Relaxed structures from a DFT study of Si on Cu's site at the intrinsic stacking fault on (111) in Cu (Fm-3m)

They can include metastable forms and reference structures, such as a clean host or a free molecule. Learned potentials proposed many of the starting structures, and made any amorphous part.

A guest at one site (Cu131Si), relaxed in r2SCAN:
132
Lattice="7.5852 -4.3793 0 0 8.7586 0 0 0 22.7193" pbc="T T T"
Cu 5.057 -2.919 2.058
Cu 1.264 -0.73 2.057
Cu 3.793 -0.73 2.058
Cu 6.321 -0.73 2.058
Cu 0 1.46 2.057
Cu 2.529 1.46 2.057
Cu 5.056 1.46 2.058
Cu 3.793 3.649 2.058
Cu 6.32 3.649 2.058
Cu 1.264 3.65 2.058
Cu 0 5.839 2.058
Cu 2.528 5.839 2.058
Cu 6.322 -3.649 4.121
Cu 2.528 -1.459 4.121
Cu 5.058 -1.461 4.123
Cu 1.264 0.73 4.118
Cu 3.792 0.73 4.121
Cu 6.321 0.73 4.118
Cu 0 2.919 4.121
Cu 2.528 2.919 4.121
Cu 5.055 2.919 4.123
Cu 1.264 5.111 4.123
Cu 3.793 5.109 4.118
Cu 0 7.3 4.121
Cu 6.324 -2.191 6.19
Cu 0.001 0.001 6.188
Cu 2.528 0.001 6.188
Cu 5.059 0 6.181
Cu 7.584 0.001 6.181
Cu 1.264 2.189 6.188
Cu 3.79 2.188 6.19
Cu 6.32 2.188 6.181
Cu 2.53 4.381 6.181
Cu 5.055 4.38 6.181
Cu 1.264 6.572 6.19
Cu 3.793 6.567 6.181
Cu 3.807 -0.738 8.238
Cu 6.325 -0.73 8.247
Cu 5.055 1.456 8.247
Cu 7.583 1.463 8.247
Cu 3.788 3.65 8.247
Cu 6.306 3.641 8.238
Cu 1.264 3.667 8.238
Cu 2.531 5.843 8.247
Cu 5.059 5.835 8.247
Cu 1.264 -0.724 8.264
Cu 0.005 1.457 8.264
Cu 2.523 1.457 8.264
Cu 6.329 -3.655 10.318
Cu 5.063 -1.463 10.317
Cu 2.529 -1.45 10.318
Si 1.264 0.73 10.327
Cu 3.784 0.724 10.318
Cu 6.321 0.73 10.318
Cu 0.009 2.915 10.318
Cu 2.519 2.915 10.318
Cu 5.051 2.916 10.317
Cu 1.264 5.116 10.317
Cu 3.793 5.109 10.318
Cu -0.001 7.309 10.318
Cu 1.264 -0.726 12.382
Cu 3.805 -0.737 12.404
Cu 6.322 -0.73 12.395
Cu 0.003 1.458 12.382
Cu 2.525 1.458 12.382
Cu 5.056 1.459 12.395
Cu 7.584 1.461 12.395
Cu 3.791 3.65 12.395
Cu 6.309 3.642 12.404
Cu 1.264 3.664 12.404
Cu 2.529 5.84 12.395
Cu 5.057 5.838 12.395
Cu 6.323 -3.649 14.458
Cu 2.527 -1.458 14.458
Cu 5.059 -1.461 14.467
Cu 1.264 0.73 14.462
Cu 3.791 0.73 14.458
Cu 6.321 0.73 14.464
Cu 0.001 2.918 14.458
Cu 2.528 2.918 14.458
Cu 5.054 2.918 14.467
Cu 1.264 5.112 14.467
Cu 3.793 5.109 14.464
Cu 0.001 7.3 14.458
Cu 3.791 -2.189 16.524
Cu 6.322 -2.19 16.524
Cu 0 0 16.525
Cu 2.529 0 16.525
Cu 5.056 0.001 16.524
Cu 1.264 2.19 16.525
Cu 3.791 2.189 16.524
Cu 6.322 2.19 16.524
Cu 0 4.378 16.524
Cu 2.529 4.378 16.524
Cu 5.058 4.38 16.524
Cu 1.264 6.57 16.524
Cu 5.057 -2.919 18.586
Cu 1.264 -0.73 18.589
Cu 3.792 -0.73 18.587
Cu 6.321 -0.73 18.586
Cu 0 1.46 18.589
Cu 2.528 1.46 18.589
Cu 5.057 1.46 18.586
Cu 1.264 3.649 18.587
Cu 3.793 3.649 18.586
Cu 6.321 3.649 18.587
Cu 0.001 5.839 18.586
Cu 2.528 5.839 18.586
Cu 6.321 0.73 20.649
Cu 3.793 5.109 20.649
Cu 6.32 -3.649 20.65
Cu 2.529 -1.46 20.65
Cu 5.056 -1.46 20.65
Cu 1.264 0.73 20.651
Cu 3.793 0.73 20.65
Cu 0 2.92 20.65
Cu 2.529 2.92 20.65
Cu 5.057 2.92 20.65
Cu 1.264 5.109 20.65
Cu 0 7.298 20.65
Cu 3.793 -2.19 22.714
Cu 6.321 -2.189 22.713
Cu 0 0 22.713
Cu 2.529 0 22.713
Cu 5.057 0 22.714
Cu 1.264 2.19 22.713
Cu 3.793 2.19 22.713
Cu 6.321 2.19 22.714
Cu 0 4.379 22.714
Cu 2.528 4.379 22.714
Cu 5.057 4.379 22.714
Cu 1.264 6.569 22.713

A guest at one site (Cu131Si), relaxed in r2SCAN:
132
Lattice="7.5852 -4.3793 0 0 8.7586 0 0 0 22.7193" pbc="T T T"
Cu 2.528 1.46 2.05
Cu 5.057 -2.92 2.054
Cu 1.265 -0.73 2.056
Cu 3.792 -0.73 2.056
Cu 6.321 -0.73 2.058
Cu 0 1.46 2.056
Cu 5.057 1.46 2.056
Cu 1.264 3.649 2.056
Cu 3.793 3.649 2.056
Cu 6.32 3.649 2.058
Cu 0 5.839 2.054
Cu 2.528 5.84 2.058
Cu 6.319 -3.649 4.118
Cu 2.528 -1.457 4.124
Cu 5.057 -1.462 4.118
Cu 1.265 0.73 4.119
Cu 3.792 0.73 4.119
Cu 6.323 0.731 4.118
Cu 0.002 2.918 4.124
Cu 2.528 2.918 4.119
Cu 5.055 2.918 4.124
Cu 1.262 5.11 4.118
Cu 3.794 5.11 4.118
Cu 0 7.297 4.118
Cu 3.794 -2.186 6.186
Cu 6.323 -2.193 6.186
Cu 2.528 0.006 6.194
Cu 5.07 -0.007 6.172
Cu 1.27 2.187 6.194
Cu 3.787 2.187 6.194
Cu 6.319 2.187 6.186
Cu 0.004 4.379 6.186
Cu 2.528 4.394 6.172
Cu 5.053 4.379 6.186
Cu 7.572 4.372 6.172
Cu 1.263 6.572 6.186
Cu 5.057 -2.92 8.251
Cu 1.268 -0.722 8.251
Cu 3.789 -0.722 8.251
Cu 6.321 -0.73 8.25
Cu 0.009 1.459 8.251
Si 2.528 1.46 8.26
Cu 5.048 1.459 8.251
Cu 1.269 3.642 8.251
Cu 3.788 3.642 8.251
Cu 6.321 3.649 8.25
Cu 0 5.839 8.251
Cu 2.528 5.839 8.25
Cu 6.323 -3.648 10.32
Cu 5.055 -1.459 10.32
Cu 7.573 -1.453 10.333
Cu 1.268 0.732 10.315
Cu 3.789 0.732 10.315
Cu 6.319 0.731 10.32
Cu 2.528 2.915 10.315
Cu 5.068 2.926 10.333
Cu 1.264 5.107 10.32
Cu 3.793 5.107 10.32
Cu 0.002 7.3 10.32
Cu 2.528 7.285 10.333
Cu 5.057 -2.92 12.395
Cu 1.265 -0.728 12.393
Cu 3.792 -0.728 12.393
Cu 6.318 -0.728 12.4
Cu 0.002 1.459 12.393
Cu 2.528 1.46 12.399
Cu 5.055 1.459 12.393
Cu 1.265 3.648 12.393
Cu 3.791 3.648 12.393
Cu 6.324 3.651 12.4
Cu 0 5.839 12.395
Cu 2.528 5.836 12.4
Cu 6.322 -3.648 14.462
Cu 2.528 -1.46 14.461
Cu 5.055 -1.46 14.462
Cu 1.263 0.729 14.464
Cu 3.793 0.729 14.464
Cu 6.32 0.731 14.462
Cu 0 2.92 14.461
Cu 2.528 2.92 14.464
Cu 5.057 2.92 14.461
Cu 1.263 5.108 14.462
Cu 3.793 5.108 14.462
Cu 0.001 7.299 14.462
Cu 3.792 -2.19 16.523
Cu 6.321 -2.189 16.523
Cu 0 0 16.524
Cu 2.528 0 16.525
Cu 5.057 0 16.524
Cu 1.264 2.19 16.525
Cu 3.793 2.19 16.525
Cu 6.321 2.19 16.523
Cu 0 4.379 16.523
Cu 2.528 4.38 16.524
Cu 5.057 4.379 16.523
Cu 1.265 6.569 16.523
Cu 5.057 -2.92 18.586
Cu 1.264 -0.73 18.587
Cu 3.793 -0.73 18.587
Cu 6.321 -0.73 18.587
Cu 0 1.46 18.587
Cu 2.528 1.46 18.586
Cu 5.057 1.46 18.587
Cu 1.264 3.65 18.587
Cu 3.793 3.65 18.587
Cu 6.321 3.649 18.587
Cu 0 5.839 18.586
Cu 2.528 5.839 18.587
Cu 6.321 -3.649 20.65
Cu 2.528 -1.46 20.648
Cu 5.057 -1.46 20.65
Cu 1.264 0.73 20.649
Cu 3.793 0.73 20.649
Cu 6.321 0.73 20.65
Cu 0 2.92 20.648
Cu 2.528 2.92 20.649
Cu 5.057 2.92 20.648
Cu 1.264 5.109 20.65
Cu 3.793 5.109 20.65
Cu 0 7.299 20.65
Cu 3.792 -2.19 22.713
Cu 6.321 -2.189 22.713
Cu 0 0 22.712
Cu 2.528 -0.001 22.711
Cu 5.057 0 22.712
Cu 1.263 2.19 22.711
Cu 3.793 2.19 22.711
Cu 6.321 2.19 22.713
Cu 0 4.379 22.713
Cu 2.528 4.379 22.712
Cu 5.057 4.379 22.713
Cu 1.265 6.569 22.713

A guest at one site (Cu131Si), relaxed in r2SCAN:
132
Lattice="7.5852 -4.3793 0 0 8.7586 0 0 0 22.7193" pbc="T T T"
Cu 5.059 -2.921 2.059
Cu 1.263 -0.729 2.053
Cu 3.794 -0.729 2.053
Cu 6.319 -0.729 2.053
Cu 0 1.459 2.053
Cu 2.526 1.459 2.059
Cu 5.057 1.458 2.053
Cu 6.322 3.65 2.053
Cu 1.266 3.651 2.053
Cu 3.791 3.65 2.053
Cu 0 5.841 2.059
Cu 2.528 5.837 2.053
Cu 6.326 -3.652 4.127
Cu 2.541 -1.467 4.107
Cu 5.06 -1.46 4.121
Cu 1.259 0.727 4.127
Cu 3.79 0.727 4.121
Cu 6.32 0.733 4.121
Cu 0 2.934 4.107
Cu 2.525 2.919 4.121
Cu 5.044 2.912 4.107
Cu 1.265 5.113 4.121
Cu 3.795 5.106 4.121
Cu 0 7.305 4.127
Cu 3.792 -2.189 6.187
Cu 6.325 -2.198 6.187
Si 0 0 6.189
Cu 2.519 0 6.187
Cu 5.057 0 6.188
Cu 1.26 2.182 6.187
Cu 3.793 2.19 6.187
Cu 6.326 2.197 6.187
Cu 0 4.379 6.187
Cu 2.528 4.379 6.188
Cu 5.066 4.379 6.187
Cu 1.26 6.577 6.187
Cu 1.259 -0.727 8.247
Cu 0 1.454 8.247
Cu 6.326 3.652 8.247
Cu 5.044 -2.912 8.266
Cu 3.79 -0.727 8.253
Cu 6.32 -0.733 8.253
Cu 2.542 1.467 8.266
Cu 5.061 1.46 8.253
Cu 1.266 3.646 8.253
Cu 3.795 3.652 8.253
Cu 0 5.824 8.266
Cu 2.525 5.84 8.253
Cu 6.322 -3.65 10.323
Cu 2.526 -1.459 10.319
Cu 5.057 -1.458 10.324
Cu 1.263 0.729 10.323
Cu 3.795 0.729 10.324
Cu 6.319 0.729 10.324
Cu 0 2.917 10.319
Cu 2.529 2.922 10.324
Cu 5.059 2.921 10.319
Cu 1.266 5.108 10.324
Cu 3.791 5.108 10.324
Cu 0 7.3 10.323
Cu 5.057 -2.92 12.395
Cu 1.265 -0.73 12.397
Cu 3.792 -0.73 12.395
Cu 6.321 -0.731 12.395
Cu 0 1.461 12.397
Cu 2.528 1.46 12.395
Cu 5.057 1.461 12.395
Cu 1.264 3.649 12.395
Cu 3.794 3.649 12.395
Cu 6.32 3.649 12.397
Cu 0 5.839 12.395
Cu 2.528 5.84 12.395
Cu 6.321 -3.649 14.463
Cu 2.529 -1.46 14.462
Cu 5.057 -1.46 14.461
Cu 1.264 0.73 14.463
Cu 3.792 0.73 14.461
Cu 6.321 0.73 14.461
Cu 0 2.92 14.462
Cu 2.529 2.919 14.461
Cu 5.056 2.919 14.462
Cu 1.264 5.109 14.461
Cu 3.793 5.11 14.461
Cu 0 7.299 14.463
Cu 3.793 -2.19 16.523
Cu 6.321 -2.189 16.523
Cu 0 0 16.524
Cu 2.529 0 16.523
Cu 5.057 0 16.522
Cu 1.264 2.19 16.523
Cu 3.792 2.19 16.523
Cu 6.321 2.189 16.523
Cu 0 4.379 16.523
Cu 2.528 4.379 16.522
Cu 5.056 4.379 16.523
Cu 1.265 6.568 16.523
Cu 5.056 -2.919 18.585
Cu 1.264 -0.73 18.585
Cu 3.793 -0.73 18.586
Cu 6.321 -0.73 18.586
Cu 0 1.46 18.585
Cu 2.529 1.46 18.585
Cu 5.057 1.46 18.586
Cu 1.264 3.65 18.586
Cu 3.792 3.65 18.586
Cu 6.321 3.649 18.585
Cu 0 5.839 18.585
Cu 2.528 5.839 18.586
Cu 6.32 -3.649 20.646
Cu 2.528 -1.46 20.648
Cu 5.056 -1.46 20.648
Cu 1.265 0.73 20.646
Cu 3.792 0.731 20.648
Cu 6.322 0.73 20.648
Cu 0 2.92 20.648
Cu 2.529 2.919 20.648
Cu 5.057 2.92 20.648
Cu 1.264 5.109 20.648
Cu 3.793 5.11 20.648
Cu 0 7.298 20.646
Cu 3.793 -2.19 22.713
Cu 6.321 -2.19 22.71
Cu 0 0 22.705
Cu 2.528 0 22.71
Cu 5.057 0 22.709
Cu 1.265 2.189 22.71
Cu 3.792 2.19 22.713
Cu 6.321 2.189 22.71
Cu 0 4.38 22.713
Cu 2.528 4.379 22.709
Cu 5.057 4.38 22.71
Cu 1.264 6.569 22.71

A guest at one site (Cu131Si), relaxed in r2SCAN:
132
Lattice="7.5852 -4.3793 0 0 8.7586 0 0 0 22.7193" pbc="T T T"
Cu 2.528 0.006 -0.001
Cu 1.269 2.187 -0.001
Cu 3.788 2.187 -0.001
Cu 5.057 -2.92 2.059
Cu 1.269 -0.722 2.059
Cu 3.788 -0.722 2.059
Cu 6.321 -0.73 2.059
Cu 0.009 1.46 2.059
Si 2.528 1.46 2.059
Cu 5.048 1.46 2.059
Cu 1.269 3.642 2.059
Cu 3.788 3.642 2.059
Cu 6.321 3.649 2.059
Cu 0 5.839 2.059
Cu 2.528 5.839 2.059
Cu 6.323 -3.647 4.126
Cu 5.053 -1.459 4.126
Cu 7.572 -1.452 4.139
Cu 1.269 0.733 4.119
Cu 3.788 0.733 4.119
Cu 6.319 0.733 4.126
Cu 2.528 2.914 4.119
Cu 5.07 2.927 4.139
Cu 1.263 5.106 4.126
Cu 3.794 5.106 4.126
Cu 0.004 7.299 4.126
Cu 2.528 7.284 4.139
Cu 3.794 -2.191 6.193
Cu 6.319 -2.191 6.193
Cu 0.002 0.001 6.187
Cu 2.528 0.001 6.193
Cu 5.055 0.001 6.187
Cu 1.265 2.189 6.193
Cu 3.792 2.189 6.193
Cu 6.323 2.189 6.193
Cu 0 4.381 6.193
Cu 2.528 4.377 6.187
Cu 5.057 4.381 6.193
Cu 1.262 6.568 6.193
Cu 5.057 -2.92 8.255
Cu 1.264 -0.73 8.254
Cu 3.793 -0.73 8.254
Cu 6.321 -0.73 8.251
Cu 0 1.459 8.254
Cu 2.528 1.46 8.26
Cu 5.057 1.459 8.254
Cu 1.265 3.65 8.254
Cu 3.792 3.65 8.254
Cu 6.321 3.65 8.251
Cu 0 5.839 8.255
Cu 2.528 5.839 8.251
Cu 6.321 -3.65 10.319
Cu 2.528 -1.46 10.32
Cu 5.057 -1.459 10.319
Cu 1.263 0.729 10.321
Cu 3.793 0.729 10.321
Cu 6.321 0.729 10.319
Cu 0 2.92 10.32
Cu 2.528 2.92 10.321
Cu 5.057 2.92 10.32
Cu 1.265 5.109 10.319
Cu 3.792 5.109 10.319
Cu 0 7.299 10.319
Cu 5.057 -2.92 12.392
Cu 1.264 -0.731 12.393
Cu 3.793 -0.731 12.393
Cu 6.321 -0.73 12.393
Cu -0.001 1.46 12.393
Cu 2.528 1.46 12.393
Cu 5.058 1.46 12.393
Cu 1.264 3.65 12.393
Cu 3.793 3.65 12.393
Cu 6.321 3.65 12.393
Cu 0 5.839 12.392
Cu 2.528 5.839 12.393
Cu 6.321 -3.649 14.459
Cu 2.528 -1.46 14.458
Cu 5.057 -1.46 14.459
Cu 1.264 0.73 14.458
Cu 3.793 0.73 14.458
Cu 6.321 0.73 14.459
Cu 0 2.92 14.458
Cu 2.528 2.92 14.458
Cu 5.057 2.92 14.458
Cu 1.264 5.109 14.459
Cu 3.793 5.109 14.459
Cu 0 7.299 14.459
Cu 3.792 -2.19 16.521
Cu 6.321 -2.189 16.521
Cu 0 0 16.521
Cu 2.528 -0.001 16.519
Cu 5.057 0 16.521
Cu 1.263 2.19 16.519
Cu 3.793 2.19 16.519
Cu 6.321 2.19 16.521
Cu 0 4.379 16.521
Cu 2.528 4.379 16.521
Cu 5.057 4.379 16.521
Cu 1.265 6.569 16.521
Cu 5.057 -2.92 18.581
Cu 1.265 -0.73 18.583
Cu 3.792 -0.73 18.583
Cu 6.321 -0.73 18.585
Cu 0 1.46 18.583
Cu 2.528 1.46 18.577
Cu 5.057 1.46 18.583
Cu 1.264 3.649 18.583
Cu 3.793 3.649 18.583
Cu 6.321 3.649 18.585
Cu 0 5.839 18.581
Cu 2.528 5.839 18.585
Cu 6.319 -3.648 20.644
Cu 2.528 -1.458 20.65
Cu 5.057 -1.462 20.644
Cu 1.265 0.73 20.645
Cu 3.792 0.73 20.645
Cu 6.323 0.731 20.644
Cu 0.002 2.918 20.65
Cu 2.528 2.919 20.645
Cu 5.055 2.918 20.65
Cu 1.262 5.11 20.644
Cu 3.794 5.11 20.644
Cu 0 7.297 20.644
Cu 3.794 -2.186 22.712
Cu 6.323 -2.192 22.712
Cu 5.07 -0.007 22.698
Cu 6.319 2.187 22.712
Cu 0.004 4.379 22.712
Cu 2.528 4.394 22.698
Cu 5.053 4.379 22.712
Cu 7.572 4.372 22.698
Cu 1.263 6.572 22.712

A guest at one site (Cu131Si), relaxed in r2SCAN:
132
Lattice="7.5852 -4.3793 0 0 8.7586 0 0 0 22.7193" pbc="T T T"
Cu 5.044 -2.912 2.076
Cu 1.259 -0.727 2.056
Cu 3.79 -0.727 2.062
Cu 6.32 -0.733 2.062
Cu 0 1.454 2.056
Cu 2.541 1.467 2.076
Cu 5.06 1.46 2.062
Cu 1.266 3.646 2.062
Cu 3.795 3.652 2.062
Cu 6.326 3.652 2.056
Cu 0 5.824 2.076
Cu 2.525 5.84 2.062
Cu 6.322 -3.65 4.129
Cu 2.527 -1.459 4.124
Cu 5.057 -1.458 4.129
Cu 1.263 0.729 4.129
Cu 3.794 0.729 4.129
Cu 6.319 0.729 4.129
Cu 0 2.917 4.124
Cu 2.528 2.922 4.129
Cu 5.059 2.921 4.124
Cu 1.266 5.108 4.129
Cu 3.791 5.108 4.129
Cu 0 7.3 4.129
Cu 3.792 -2.19 6.188
Cu 6.321 -2.19 6.191
Cu 0 0 6.197
Cu 2.528 0 6.191
Cu 5.057 0 6.192
Cu 1.264 2.19 6.191
Cu 3.793 2.19 6.188
Cu 6.321 2.19 6.191
Cu 0 4.379 6.188
Cu 2.528 4.379 6.192
Cu 5.057 4.379 6.191
Cu 1.265 6.569 6.191
Cu 5.057 -2.92 8.252
Cu 1.265 -0.73 8.254
Cu 3.792 -0.73 8.252
Cu 6.322 -0.73 8.252
Cu 0 1.461 8.254
Cu 2.528 1.46 8.252
Cu 5.056 1.46 8.252
Cu 1.264 3.65 8.252
Cu 3.793 3.649 8.252
Cu 6.32 3.649 8.254
Cu 0 5.839 8.252
Cu 2.529 5.84 8.252
Cu 6.321 -3.649 10.319
Cu 2.529 -1.46 10.319
Cu 5.057 -1.46 10.318
Cu 1.265 0.73 10.319
Cu 3.793 0.73 10.318
Cu 6.321 0.73 10.318
Cu 0 2.92 10.319
Cu 2.528 2.92 10.318
Cu 5.056 2.919 10.319
Cu 1.264 5.109 10.318
Cu 3.792 5.109 10.318
Cu 0 7.298 10.319
Cu 5.056 -2.919 12.39
Cu 1.265 -0.73 12.391
Cu 3.793 -0.73 12.392
Cu 6.321 -0.73 12.392
Cu 0 1.46 12.391
Cu 2.529 1.46 12.39
Cu 5.057 1.46 12.392
Cu 1.264 3.65 12.392
Cu 3.792 3.65 12.392
Cu 6.321 3.649 12.391
Cu 0 5.838 12.39
Cu 2.528 5.839 12.392
Cu 6.32 -3.649 14.456
Cu 2.528 -1.46 14.458
Cu 5.056 -1.46 14.458
Cu 1.265 0.73 14.456
Cu 3.792 0.73 14.458
Cu 6.322 0.73 14.458
Cu 0 2.92 14.458
Cu 2.529 2.919 14.458
Cu 5.057 2.92 14.458
Cu 1.264 5.109 14.458
Cu 3.793 5.11 14.458
Cu 0 7.298 14.456
Cu 3.793 -2.19 16.521
Cu 6.321 -2.19 16.519
Cu 0 0 16.513
Cu 2.528 0 16.519
Cu 5.057 0 16.517
Cu 1.265 2.189 16.519
Cu 3.792 2.19 16.521
Cu 6.321 2.19 16.519
Cu 0 4.38 16.521
Cu 2.528 4.379 16.517
Cu 5.057 4.38 16.519
Cu 1.264 6.569 16.519
Cu 5.059 -2.921 18.586
Cu 1.263 -0.729 18.581
Cu 3.794 -0.729 18.58
Cu 6.319 -0.729 18.58
Cu 0 1.459 18.581
Cu 2.527 1.459 18.586
Cu 5.057 1.458 18.58
Cu 6.322 3.65 18.581
Cu 1.266 3.65 18.58
Cu 3.791 3.65 18.58
Cu 0 5.841 18.586
Cu 2.528 5.837 18.58
Cu 2.541 -1.467 20.634
Cu 5.06 -1.46 20.648
Cu 3.79 0.727 20.648
Cu 6.32 0.733 20.648
Cu 0 2.935 20.634
Cu 2.525 2.919 20.648
Cu 5.044 2.912 20.634
Cu 1.266 5.113 20.648
Cu 3.795 5.106 20.648
Cu 6.326 -3.652 20.654
Cu 1.259 0.727 20.654
Cu 0 7.305 20.654
Cu 3.793 -2.19 22.714
Cu 6.325 -2.197 22.714
Si 0 0 22.714
Cu 2.52 0 22.714
Cu 5.057 0 22.714
Cu 1.26 2.182 22.714
Cu 3.793 2.19 22.714
Cu 6.325 2.197 22.714
Cu 0 4.379 22.714
Cu 2.528 4.379 22.714
Cu 5.066 4.379 22.714
Cu 1.26 6.577 22.714
